Relaxed structures from a DFT study of interstitial H in amorphous In-Ga oxide (In:Ga = 1:1)

They can include metastable forms and reference structures, such as a clean host or a free molecule. Learned potentials proposed many of the starting structures, and made any amorphous part.

A periodic cell (Ga36HIn36O108, charge +1), relaxed in r2SCAN:
181
Lattice="13.1988 0 0 0 13.1988 0 0 0 13.1988" pbc="T T T"
O 6.283 3.491 0.048
Ga 7.361 12.267 0.105
In 7.012 7.554 0.229
In 12.273 9.617 0.193
In 4.868 9.992 0.264
Ga 10.401 12.956 0.393
Ga 6.012 1.667 0.46
O 0.613 3.775 0.548
Ga 5.062 4.781 0.479
O 9.008 6.884 0.51
O 2.197 6.161 0.649
O 2.983 9.008 0.623
O 1.323 11.792 0.912
O 11.609 11.649 0.973
In 8.855 2.973 1.309
O 6.577 9.249 1.34
O 12.876 1.102 1.396
O 10.895 3.452 1.544
O 5.818 6.149 1.509
O 3.893 11.275 1.497
O 4.753 0.973 1.648
O 10.684 9.167 1.64
In 12.463 4.825 1.685
O 0.496 9.298 1.713
Ga 13.06 12.508 1.747
O 9.882 0.929 1.783
O 3.839 4.056 1.768
O 11.985 6.805 1.791
Ga 10.18 7.396 1.801
Ga 2.245 10.298 1.781
O 7.053 12.244 1.917
O 7.215 1.969 2.122
Ga 11.559 1.959 2.41
Ga 3.997 2.351 2.545
In 2.83 5.879 2.606
Ga 13.095 7.969 2.849
In 5.131 12.24 2.806
O 8.189 4.306 2.87
Ga 6.912 9.383 3.126
In 8.293 0.303 3.214
O 2.415 1.735 3.284
O 12.872 3.524 3.294
In 10.751 10.444 3.258
Ga 5.856 6.339 3.385
O 0.986 6.63 3.465
O 9.767 6.889 3.502
O 12.634 12.03 3.467
O 4.173 7.102 3.579
O 2.35 10.12 3.633
Ga 6.879 3.133 3.663
O 5.452 10.241 3.8
Ga 1.336 3.098 3.858
O 6.995 7.677 3.857
O 5.104 2.562 4.013
Ga 9.227 5.218 4.035
O 8.615 9.772 3.99
O 11.408 1.405 4.119
O 9.842 12.157 4.087
O 2.501 4.492 4.2
O 12.338 9.094 4.155
O 6.09 4.867 4.542
O 8.027 1.962 4.612
In 3.965 8.997 4.638
O 4.339 12.918 4.581
In 0.673 10.781 4.671
O 7.089 12.494 4.66
Ga 11.41 12.869 4.88
O 10.486 4.341 5
In 8.752 7.906 5.148
In 2.646 0.775 5.206
In 12.048 2.97 5.397
O 0.884 2.278 5.499
In 4.258 3.799 5.478
In 1.405 6.203 5.52
O 8.463 5.885 5.683
O 2.516 7.993 5.731
In 8.175 11.057 5.678
O 1.486 12.415 5.734
O 11.892 11.169 5.79
Ga 5.685 12.885 5.825
O 0.004 4.702 6.292
Ga 7.698 1.897 6.423
In 12.166 9.072 6.429
O 11.515 0.445 6.538
Ga 6.862 5.274 6.482
O 10.302 8.303 6.488
O 3.287 2.197 6.623
O 5.541 6.774 6.596
O 4.908 9.514 6.579
O 5.978 1.302 6.665
Ga 9.715 4.331 6.707
O 2.88 5.061 6.69
O 0.883 10.054 6.692
O 8.026 3.641 6.824
O 7.728 8.976 6.762
O 0.206 7.4 7.001
O 5.432 4.24 7.145
O 10.991 3.037 7.246
O 6.448 11.702 7.153
In 1.562 3.383 7.271
O 9.366 11.348 7.338
O 3.857 12.545 7.282
Ga 6.09 8.342 7.383
Ga 1.968 8.68 7.396
Ga 1.973 11.69 7.364
O 8.716 0.923 7.597
Ga 4.14 6.065 7.63
Ga 10.496 1.395 7.823
Ga 4.767 10.935 7.787
In 11.928 11.981 7.835
In 12.336 5.84 7.935
O 10.291 5.478 8.052
O 2.955 10.271 8.117
In 4.532 1.179 8.232
In 9.435 9.343 8.158
O 3.016 7.389 8.325
O 7.235 5.585 8.4
O 11.602 9.945 8.484
O 0.803 12.36 8.63
In 7.913 12.379 8.637
O 0.891 4.855 8.838
O 1.053 2.218 8.991
Ga 5.863 4.208 8.999
O 11.413 0.425 9.08
Ga 8.828 6.1 9.052
O 4.45 2.951 9.247
O 5.929 8.204 9.239
O 4.558 5.526 9.387
O 1.237 8.886 9.409
O 9.413 7.76 9.533
O 6.209 0.32 9.571
Ga 1.393 0.546 9.731
In 1.64 6.74 9.728
O 8.253 10.454 9.65
O 4.97 10.784 9.705
O 3.25 0.537 9.897
O 12.568 6.972 9.86
O 9.646 2.211 10.193
Ga 0.719 3.619 10.24
In 12.554 9.208 10.207
In 3.016 9.738 10.181
O 6.823 3.426 10.408
O 8.787 12.916 10.509
In 6.604 9.638 10.63
Ga 10.501 0.482 10.662
In 7.646 1.503 10.738
O 8.894 5.414 10.79
In 4.991 6.935 10.766
O 11.083 11.744 10.909
In 4.747 12.599 10.984
O 12.356 3.185 11.104
In 3.875 2.638 11.164
O 2.973 7.718 11.191
In 10.397 3.865 11.256
H 11.956 11.544 11.31
O 1.086 5.414 11.369
In 9.446 10.552 11.436
O 0.831 0.257 11.523
O 1.839 2.902 11.61
O 3.047 11.245 11.633
Ga 12.721 6.39 11.659
In 9.664 7.284 11.675
O 11.006 9.001 11.722
Ga 7.415 4.457 11.828
O 0.113 10.576 11.759
O 8.164 8.852 11.934
O 4.895 1.18 12.138
O 6.376 5.973 12.082
O 5.436 8.546 12.062
O 11.175 5.713 12.214
O 6.109 11.365 12.243
Ga 1.389 11.826 12.229
O 3.842 4.559 12.252
O 11.125 0.933 12.37
O 0.282 7.898 12.417
In 13.147 1.925 12.631
O 8.84 3.558 12.592
O 7.465 0.858 12.796
Ga 2.028 4.545 12.792
Ga 2.076 7.749 12.896
O 9.098 11.714 13.146

A periodic cell (Ga36HIn36O108, charge +1), relaxed in HSE06:
181
Lattice="13.1988 0 0 0 13.1988 0 0 0 13.1988" pbc="T T T"
O 6.269 3.486 0.047
Ga 7.35 12.273 0.099
In 7.019 7.545 0.226
In 12.279 9.627 0.19
In 4.885 9.977 0.28
Ga 10.41 12.937 0.365
Ga 5.994 1.667 0.451
O 0.59 3.78 0.529
Ga 5.053 4.77 0.497
O 9.019 6.924 0.501
O 2.99 9.015 0.606
O 2.213 6.161 0.655
O 11.634 11.652 0.929
O 1.328 11.781 0.895
In 8.848 2.983 1.331
O 6.579 9.225 1.348
O 12.867 1.094 1.377
O 5.834 6.136 1.511
O 3.902 11.258 1.5
O 10.889 3.431 1.592
O 4.756 0.988 1.661
In 12.457 4.792 1.706
O 10.716 9.163 1.666
O 0.5 9.28 1.698
Ga 13.068 12.499 1.731
O 9.876 0.907 1.761
O 3.848 4.065 1.8
O 11.984 6.767 1.823
Ga 10.192 7.397 1.801
Ga 2.245 10.289 1.772
O 7.034 12.252 1.912
O 7.229 1.962 2.122
Ga 11.511 1.89 2.381
Ga 4.008 2.361 2.566
In 2.83 5.888 2.617
Ga 13.099 7.961 2.843
In 5.117 12.238 2.801
O 8.191 4.291 2.901
Ga 6.9 9.368 3.135
In 8.291 0.27 3.211
O 2.433 1.751 3.315
O 12.921 3.578 3.326
In 10.738 10.395 3.312
Ga 5.854 6.335 3.388
O 1.014 6.656 3.485
O 9.735 6.902 3.492
O 12.675 12.037 3.456
O 4.178 7.116 3.561
O 2.342 10.108 3.625
Ga 6.889 3.112 3.671
O 5.443 10.232 3.8
Ga 1.367 3.119 3.889
O 6.985 7.675 3.872
O 5.116 2.577 4.028
Ga 9.215 5.235 4.045
O 8.595 9.771 4.018
O 9.886 12.157 4.012
O 11.443 1.414 4.112
O 2.532 4.511 4.219
O 12.342 9.083 4.15
O 8.019 1.921 4.607
O 6.086 4.876 4.554
In 3.955 8.995 4.634
O 4.356 12.932 4.577
In 0.681 10.784 4.668
O 7.107 12.469 4.676
Ga 11.432 12.857 4.835
O 10.494 4.379 4.997
In 2.658 0.777 5.215
In 8.743 7.903 5.157
In 12.065 3.022 5.345
O 0.886 2.3 5.516
In 4.269 3.804 5.494
In 1.416 6.211 5.531
O 8.458 5.897 5.689
O 2.53 7.99 5.746
In 8.09 10.995 5.723
O 1.518 12.406 5.722
O 11.901 11.146 5.764
Ga 5.696 12.891 5.821
O 0.017 4.724 6.3
Ga 7.701 1.89 6.418
In 12.167 9.076 6.42
O 11.528 0.382 6.511
Ga 6.862 5.269 6.485
O 10.292 8.343 6.476
O 3.288 2.199 6.624
O 5.534 6.763 6.63
O 4.909 9.518 6.584
O 5.986 1.292 6.678
Ga 9.73 4.317 6.7
O 2.88 5.051 6.707
O 0.887 10.055 6.685
O 8.039 3.637 6.779
O 7.712 8.963 6.771
O 0.195 7.413 6.993
O 10.988 2.996 7.179
O 5.44 4.23 7.157
O 6.434 11.705 7.162
In 1.556 3.39 7.273
O 9.32 11.326 7.328
O 3.855 12.546 7.29
Ga 6.072 8.337 7.394
Ga 1.966 8.682 7.401
Ga 1.983 11.693 7.359
O 8.719 0.92 7.589
Ga 10.511 1.349 7.74
Ga 4.132 6.055 7.65
Ga 4.759 10.937 7.794
In 11.958 11.972 7.822
In 12.351 5.854 7.936
O 10.317 5.454 8.047
O 2.95 10.27 8.12
In 4.536 1.183 8.235
In 9.435 9.348 8.16
O 2.993 7.373 8.33
O 7.261 5.56 8.395
O 11.607 9.961 8.482
O 0.807 12.381 8.607
In 7.916 12.378 8.636
O 0.876 4.864 8.849
O 1.049 2.231 8.987
Ga 5.875 4.21 9.011
Ga 8.85 6.086 9.044
O 11.371 0.411 9.052
O 5.928 8.212 9.25
O 4.48 2.938 9.273
O 4.581 5.533 9.4
O 1.239 8.895 9.418
O 9.425 7.753 9.51
O 6.198 0.313 9.574
Ga 1.397 0.559 9.722
In 1.633 6.753 9.741
O 8.251 10.456 9.662
O 4.961 10.78 9.71
O 3.248 0.543 9.884
O 12.582 6.993 9.857
Ga 0.699 3.624 10.238
In 12.553 9.218 10.201
In 3.008 9.745 10.182
O 9.619 2.227 10.275
O 6.843 3.43 10.417
O 8.771 12.935 10.484
Ga 10.48 0.501 10.645
In 6.6 9.647 10.633
In 7.626 1.498 10.729
O 8.898 5.423 10.785
In 5.002 6.951 10.766
O 11.053 11.751 10.916
In 4.733 12.601 10.982
O 12.342 3.201 11.113
In 3.855 2.634 11.169
O 2.983 7.726 11.187
In 10.384 3.881 11.287
H 11.926 11.55 11.308
O 1.084 5.432 11.371
In 9.445 10.538 11.438
O 0.832 0.268 11.511
O 1.825 2.912 11.596
O 3.02 11.263 11.597
Ga 12.722 6.411 11.657
In 9.662 7.29 11.661
O 11.012 9 11.72
O 0.093 10.585 11.745
Ga 7.411 4.464 11.838
O 8.165 8.849 11.918
O 4.857 1.172 12.142
O 6.372 5.979 12.08
O 5.45 8.552 12.065
O 11.171 5.741 12.185
Ga 1.372 11.83 12.213
O 3.828 4.524 12.282
O 6.09 11.366 12.252
O 11.131 0.922 12.354
O 0.293 7.902 12.424
In 13.136 1.923 12.616
O 8.852 3.659 12.658
O 7.433 0.857 12.778
Ga 2.012 4.55 12.79
Ga 2.085 7.744 12.896
O 9.083 11.72 13.124

A periodic cell (Ga36HIn36O108, charge -1), relaxed in r2SCAN:
181
Lattice="13.1988 0 0 0 13.1988 0 0 0 13.1988" pbc="T T T"
O 6.366 3.551 0.107
Ga 7.449 12.278 0.109
In 6.987 7.609 0.205
In 12.33 9.663 0.241
In 4.783 10.089 0.171
Ga 10.502 12.977 0.386
Ga 6.066 1.7 0.51
O 0.67 3.818 0.517
Ga 5.083 4.789 0.514
O 9 6.946 0.536
O 2.28 6.171 0.67
O 2.986 9.027 0.684
O 11.771 11.719 0.907
O 1.467 11.867 1.057
O 12.897 1.168 1.331
In 8.91 2.991 1.25
O 6.537 9.304 1.31
O 10.952 3.593 1.398
O 5.838 6.171 1.506
O 9.91 1.043 1.62
O 3.989 11.221 1.645
O 4.823 0.965 1.706
In 12.589 4.907 1.69
O 3.908 4.025 1.823
O 11.99 6.842 1.795
Ga 10.194 7.438 1.823
O 10.701 9.218 1.764
O 0.52 9.366 1.815
Ga 13.149 12.592 1.765
Ga 2.295 10.308 1.875
O 7.129 12.24 1.914
O 7.269 1.989 2.12
Ga 11.655 2.145 2.316
Ga 4.016 2.303 2.621
In 2.854 5.816 2.63
Ga 13.142 7.947 2.846
O 8.278 4.295 2.861
In 5.239 12.264 2.872
Ga 6.905 9.38 3.073
In 8.361 0.328 3.188
O 12.918 3.498 3.214
O 2.449 1.698 3.385
Ga 5.862 6.324 3.372
O 0.971 6.525 3.42
O 9.79 6.872 3.519
O 12.946 12.318 3.541
O 4.185 7.088 3.583
In 10.648 10.265 3.572
Ga 6.937 3.145 3.66
O 2.383 10.117 3.722
O 9.947 12.23 3.682
O 7.003 7.672 3.797
O 11.252 1.529 3.934
Ga 1.308 3.027 3.928
O 5.173 2.568 4.041
Ga 9.338 5.164 4.044
O 5.572 10.247 3.956
O 8.552 9.778 4.064
O 2.487 4.436 4.228
O 12.418 8.947 4.221
O 6.133 4.876 4.532
O 8.104 1.986 4.598
O 4.331 12.965 4.563
Ga 11.43 12.955 4.564
In 3.986 8.989 4.659
In 0.628 10.759 4.665
O 7.055 12.569 4.679
O 10.566 4.281 5.054
In 8.672 7.85 5.133
In 2.615 0.656 5.34
O 11.609 11.024 5.438
O 0.842 2.163 5.534
In 4.273 3.774 5.496
In 1.368 6.117 5.513
In 11.949 2.64 5.572
O 8.485 5.839 5.666
O 2.515 7.923 5.682
In 7.765 10.912 5.735
O 1.487 12.287 5.898
Ga 5.621 12.999 5.884
O 11.457 0.516 6.217
O 0.021 4.576 6.32
Ga 7.804 1.904 6.407
O 10.184 8.281 6.445
In 12.087 8.919 6.445
Ga 6.881 5.258 6.478
O 3.286 2.205 6.627
O 5.506 6.783 6.611
O 4.887 9.551 6.596
O 0.709 9.912 6.639
O 6.066 1.406 6.674
Ga 9.765 4.376 6.734
O 2.896 5.044 6.685
O 7.642 8.939 6.777
O 8.095 3.642 6.863
O 0.188 7.288 6.972
O 5.476 4.231 7.134
O 9.222 11.335 7.247
O 6.435 11.721 7.202
O 4.084 12.753 7.197
In 1.574 3.333 7.3
Ga 1.976 8.669 7.299
O 11.007 3.079 7.397
Ga 6.002 8.347 7.437
In 11.244 12.029 7.435
O 8.758 0.942 7.641
Ga 4.076 6.098 7.635
Ga 1.334 11.53 7.571
Ga 4.62 11.034 7.734
O 2.828 10.328 7.906
H 12.998 12.024 7.857
In 12.39 5.727 7.983
O 10.3 5.547 8.067
In 9.361 9.319 8.157
In 4.646 1.292 8.263
O 2.929 7.417 8.316
O 11.44 9.897 8.34
Ga 10.238 1.786 8.414
O 7.254 5.612 8.388
In 7.885 12.449 8.671
O 0.981 4.81 8.838
O 11.335 0.423 8.964
O 1.099 2.12 9.048
Ga 5.875 4.29 9
Ga 8.831 6.114 9.083
O 4.424 3.081 9.217
O 5.902 8.244 9.27
O 4.588 5.62 9.369
O 1.104 9.056 9.433
O 1.535 12.029 9.386
O 6.32 0.434 9.649
O 9.346 7.79 9.569
O 8.205 10.525 9.658
O 4.844 10.906 9.655
In 1.556 6.911 9.769
O 12.585 6.917 9.825
Ga 1.636 0.579 9.938
O 9.566 2.594 9.936
O 3.471 0.734 10.022
In 2.703 10.257 10.085
Ga 0.778 3.633 10.243
In 12.471 9.772 10.206
O 6.748 3.462 10.453
O 8.931 13.068 10.453
In 6.529 9.719 10.605
Ga 10.786 13.177 10.635
O 11.157 11.386 10.719
In 7.818 1.624 10.808
O 8.872 5.462 10.839
In 4.886 7.018 10.799
In 4.873 12.705 11.043
O 12.382 3.193 11.073
In 3.983 2.712 11.168
O 2.906 7.737 11.226
In 10.453 3.954 11.263
O 1.073 5.452 11.368
In 9.463 10.459 11.452
O 1.914 2.959 11.587
Ga 12.714 6.482 11.644
O 1.018 0.334 11.71
In 9.676 7.313 11.702
Ga 7.407 4.507 11.829
O 11.072 8.963 11.796
O 3.235 11.334 11.843
O 8.137 8.866 11.915
O 0.44 10.48 11.907
O 6.365 6.031 12.065
O 5.43 8.607 12.066
O 11.222 0.818 12.215
O 4.925 1.271 12.24
O 11.176 5.754 12.2
O 6.189 11.4 12.217
O 3.896 4.601 12.272
Ga 1.515 11.881 12.395
O 8.828 3.414 12.458
In 0.001 1.979 12.611
O 0.265 7.842 12.615
O 7.489 0.864 12.799
Ga 2.059 4.612 12.751
Ga 2.084 7.782 12.924
O 9.187 11.745 13.082

A periodic cell (Ga36HIn36O108, charge -1), relaxed in HSE06:
181
Lattice="13.1988 0 0 0 13.1988 0 0 0 13.1988" pbc="T T T"
O 6.333 3.547 0.095
Ga 7.423 12.288 0.09
In 7 7.594 0.205
In 12.33 9.657 0.238
In 4.808 10.051 0.193
Ga 10.472 12.962 0.391
Ga 6.042 1.708 0.508
O 0.64 3.78 0.467
Ga 5.063 4.773 0.546
O 9.013 6.963 0.543
O 2.225 6.131 0.712
O 2.995 9.008 0.675
O 11.737 11.699 0.901
O 1.437 11.849 1.031
O 12.895 1.14 1.301
In 8.934 2.949 1.281
O 6.544 9.274 1.319
O 10.973 3.55 1.385
O 5.85 6.158 1.51
O 9.855 1.001 1.623
In 12.575 4.894 1.605
O 3.963 11.232 1.584
O 4.795 0.994 1.713
Ga 13.121 12.566 1.744
O 12 6.813 1.826
Ga 10.205 7.423 1.839
O 10.719 9.196 1.787
O 0.519 9.348 1.798
Ga 2.283 10.296 1.844
O 3.904 4.04 1.869
O 7.077 12.257 1.893
O 7.253 1.996 2.118
Ga 11.759 2.177 2.33
Ga 4.011 2.321 2.657
In 2.844 5.821 2.661
In 5.187 12.261 2.833
O 8.327 4.25 2.894
Ga 13.148 7.946 2.855
Ga 6.891 9.375 3.089
In 8.331 0.301 3.174
O 12.97 3.526 3.151
O 2.449 1.733 3.446
Ga 5.868 6.325 3.377
O 1.013 6.584 3.471
O 9.784 6.854 3.527
O 12.911 12.271 3.513
O 4.192 7.088 3.58
In 10.639 10.259 3.569
Ga 6.949 3.135 3.67
O 2.378 10.118 3.693
O 9.93 12.214 3.664
O 7 7.676 3.819
O 11.319 1.51 3.908
O 5.51 10.238 3.886
Ga 1.302 3.065 3.981
O 5.174 2.599 4.064
Ga 9.363 5.146 4.075
O 8.541 9.773 4.078
O 12.425 8.969 4.212
O 2.492 4.458 4.265
O 6.162 4.885 4.534
Ga 11.411 12.928 4.537
O 4.364 12.986 4.543
O 8.085 1.942 4.598
In 3.972 8.992 4.647
In 0.636 10.761 4.636
O 7.082 12.524 4.688
O 10.59 4.248 5.076
In 8.678 7.844 5.138
In 2.66 0.671 5.349
O 11.58 11.02 5.432
In 4.284 3.789 5.525
In 1.39 6.152 5.54
O 0.8 2.216 5.572
In 11.91 2.561 5.612
O 8.514 5.842 5.681
O 2.54 7.942 5.708
In 7.815 10.912 5.765
O 1.487 12.323 5.842
Ga 5.655 12.992 5.866
O 11.4 0.491 6.188
O 0.049 4.661 6.349
Ga 7.812 1.898 6.411
O 10.191 8.306 6.435
In 12.085 8.957 6.429
Ga 6.908 5.249 6.482
O 3.268 2.226 6.633
O 5.526 6.774 6.646
O 4.909 9.558 6.578
O 0.713 9.943 6.608
O 6.079 1.39 6.676
O 2.923 5.058 6.709
O 8.133 3.635 6.837
Ga 9.802 4.366 6.756
O 7.661 8.942 6.786
O 0.208 7.36 6.989
O 5.521 4.204 7.133
O 6.453 11.719 7.203
O 4.106 12.763 7.166
In 1.56 3.379 7.305
Ga 1.956 8.682 7.311
O 9.233 11.329 7.282
O 11.001 3.042 7.421
Ga 6.015 8.357 7.433
In 11.239 12.03 7.433
Ga 1.332 11.562 7.507
O 8.74 0.943 7.668
Ga 4.082 6.127 7.659
Ga 4.635 11.041 7.706
H 12.986 12.049 7.813
O 2.825 10.358 7.856
In 12.424 5.798 7.993
O 10.346 5.542 8.078
In 9.378 9.312 8.168
In 4.658 1.291 8.254
O 2.919 7.428 8.33
O 11.456 9.885 8.337
O 7.297 5.59 8.386
Ga 10.212 1.778 8.457
In 7.875 12.439 8.685
O 0.971 4.843 8.859
O 11.31 0.403 8.969
O 1.086 2.158 9.032
Ga 5.902 4.29 8.999
Ga 8.865 6.103 9.089
O 4.477 3.063 9.236
O 5.897 8.258 9.267
O 1.528 12.092 9.303
O 4.623 5.622 9.368
O 1.146 9.092 9.468
O 9.368 7.782 9.566
O 4.833 10.926 9.63
O 6.307 0.423 9.654
O 8.193 10.516 9.672
In 1.582 6.93 9.806
O 12.62 6.984 9.835
Ga 1.634 0.621 9.913
O 3.468 0.74 9.997
O 9.555 2.589 9.977
In 2.691 10.379 10.01
Ga 0.751 3.652 10.246
In 12.464 9.743 10.205
O 8.912 13.078 10.442
O 6.785 3.47 10.455
In 6.514 9.726 10.6
Ga 10.763 13.135 10.635
O 11.109 11.342 10.685
In 7.792 1.615 10.795
O 8.893 5.462 10.845
In 4.914 7.014 10.799
In 4.854 12.716 11.044
O 12.358 3.185 11.071
In 3.97 2.712 11.165
In 10.441 3.95 11.295
O 2.934 7.592 11.282
O 1.041 5.442 11.377
In 9.45 10.424 11.466
O 1.91 2.959 11.553
Ga 12.715 6.508 11.642
O 1.001 0.339 11.672
In 9.675 7.302 11.71
O 11.071 8.943 11.81
O 3.189 11.367 11.792
Ga 7.405 4.502 11.852
O 8.134 8.842 11.905
O 0.375 10.514 11.897
O 6.382 6.039 12.062
O 5.439 8.612 12.057
O 11.212 0.771 12.209
O 4.893 1.268 12.239
O 11.19 5.76 12.196
O 6.157 11.398 12.215
O 3.876 4.567 12.312
Ga 1.484 11.888 12.371
O 8.834 3.466 12.52
In 13.173 1.952 12.58
O 0.284 7.85 12.616
Ga 2.04 4.596 12.743
O 7.452 0.869 12.779
Ga 2.096 7.736 12.947
O 9.153 11.741 13.058

A periodic cell (Ga36In36O108), relaxed in r2SCAN:
180
Lattice="13.1988 0 0 0 13.1988 0 0 0 13.1988" pbc="T T T"
O 6.326 3.507 0.074
Ga 7.44 12.263 0.114
In 7.045 7.562 0.242
In 12.34 9.662 0.231
In 4.877 10.031 0.249
O 0.665 3.813 0.435
Ga 10.489 12.979 0.385
Ga 6.021 1.669 0.492
Ga 5.09 4.778 0.516
O 2.325 6.178 0.643
O 9.069 6.939 0.562
O 3.016 9.035 0.678
O 11.781 11.724 0.858
O 1.49 11.889 1.003
O 12.93 1.167 1.301
In 8.903 2.891 1.263
O 10.94 3.482 1.272
In 12.42 4.955 1.325
O 6.591 9.254 1.355
O 5.867 6.145 1.523
O 4.006 11.232 1.619
O 4.777 0.966 1.695
O 9.838 0.956 1.654
Ga 13.16 12.586 1.719
O 3.878 4.047 1.791
O 12.011 6.875 1.847
O 10.712 9.255 1.797
O 0.537 9.401 1.801
Ga 10.22 7.477 1.875
Ga 2.311 10.332 1.853
O 7.109 12.219 1.919
O 7.222 1.969 2.124
Ga 11.804 2.234 2.325
Ga 3.998 2.338 2.587
In 2.865 5.875 2.622
O 8.307 4.248 2.865
Ga 13.176 7.989 2.859
In 5.224 12.271 2.884
O 12.918 3.659 3.054
Ga 6.925 9.358 3.127
In 8.337 0.295 3.195
O 2.386 1.791 3.302
Ga 5.887 6.324 3.397
O 1.096 6.694 3.483
O 12.92 12.276 3.492
O 9.801 6.872 3.553
O 4.218 7.103 3.61
In 10.673 10.301 3.601
Ga 6.929 3.127 3.66
O 2.406 10.147 3.71
Ga 1.272 3.171 3.833
O 7.039 7.655 3.849
O 9.939 12.242 3.812
O 11.35 1.559 3.911
O 5.139 2.58 4.025
Ga 9.339 5.155 4.045
O 5.561 10.232 3.959
O 8.579 9.772 4.103
O 2.5 4.502 4.222
O 12.444 9.007 4.233
O 6.152 4.862 4.545
O 8.067 1.947 4.61
O 4.272 12.974 4.563
Ga 11.481 12.992 4.552
In 3.991 8.993 4.688
In 0.667 10.79 4.661
O 6.998 12.536 4.674
O 10.556 4.257 5.059
In 2.551 0.773 5.207
In 8.727 7.845 5.186
O 0.836 2.288 5.447
In 4.277 3.798 5.491
In 1.405 6.198 5.529
O 11.678 11.059 5.511
In 11.952 2.673 5.588
O 8.504 5.826 5.689
O 2.531 8.001 5.772
In 7.79 10.923 5.75
O 1.441 12.407 5.848
Ga 5.564 12.953 5.882
O 11.616 0.512 6.223
O 0.021 4.67 6.312
Ga 7.755 1.877 6.417
Ga 6.895 5.241 6.503
O 10.26 8.313 6.495
In 12.151 9.021 6.455
O 3.264 2.206 6.601
O 5.539 6.764 6.639
O 4.909 9.526 6.648
O 6.018 1.349 6.686
Ga 9.744 4.366 6.734
O 2.915 5.082 6.688
O 0.801 10.056 6.694
O 7.683 8.936 6.809
O 8.078 3.614 6.865
O 0.226 7.385 7.034
O 5.479 4.212 7.146
O 6.437 11.721 7.215
O 4.006 12.629 7.231
In 1.573 3.391 7.259
O 9.232 11.345 7.259
O 10.992 3.069 7.401
Ga 1.934 8.695 7.404
In 11.259 12.076 7.437
Ga 6.048 8.322 7.464
Ga 1.707 11.623 7.469
O 8.755 0.928 7.634
Ga 4.099 6.111 7.663
Ga 4.712 10.976 7.82
O 10.296 5.55 8.045
In 12.371 5.776 7.965
O 2.903 10.327 8.114
In 4.569 1.231 8.244
In 9.407 9.341 8.181
O 11.522 10.086 8.317
Ga 10.217 1.789 8.425
O 7.282 5.583 8.425
O 2.98 7.444 8.376
In 7.884 12.433 8.688
O 0.993 4.855 8.821
O 11.328 0.4 8.945
O 0.868 12.229 8.949
O 1.091 2.188 8.985
Ga 5.88 4.245 9.002
Ga 8.864 6.11 9.108
O 4.444 3.009 9.23
O 5.941 8.194 9.303
O 4.587 5.572 9.389
O 1.112 9 9.422
O 9.387 7.794 9.582
O 6.287 0.392 9.65
In 1.542 6.852 9.74
O 8.257 10.508 9.684
O 4.952 10.805 9.716
Ga 1.493 0.548 9.776
O 12.54 6.852 9.845
O 3.347 0.564 9.911
O 9.584 2.554 9.974
Ga 0.796 3.647 10.21
In 2.904 9.849 10.229
In 12.578 9.968 10.163
O 6.785 3.452 10.444
O 8.926 13.064 10.451
Ga 10.774 0.004 10.642
In 6.602 9.66 10.651
In 7.791 1.595 10.806
In 4.947 6.952 10.822
O 11.18 11.425 10.787
O 8.994 5.457 10.874
O 12.404 3.184 11.033
In 4.832 12.642 11.013
In 3.967 2.681 11.166
O 2.938 7.818 11.197
In 10.484 3.896 11.329
O 1.127 5.476 11.357
In 9.503 10.44 11.482
O 0.963 0.292 11.588
O 1.925 2.953 11.555
Ga 12.74 6.482 11.646
In 9.738 7.309 11.732
O 3.198 11.295 11.732
Ga 7.435 4.47 11.841
O 11.108 8.958 11.789
O 0.484 10.454 11.899
O 8.178 8.835 11.952
O 6.439 6.007 12.075
O 5.458 8.549 12.099
O 11.195 0.855 12.221
O 4.867 1.205 12.21
O 3.924 4.613 12.24
O 6.183 11.361 12.244
Ga 1.532 11.888 12.336
O 11.32 5.656 12.405
O 8.823 3.387 12.48
In 0.021 1.95 12.561
O 0.286 7.831 12.634
Ga 2.092 4.607 12.737
O 7.45 0.846 12.794
Ga 2.099 7.794 12.935
O 9.178 11.739 13.079
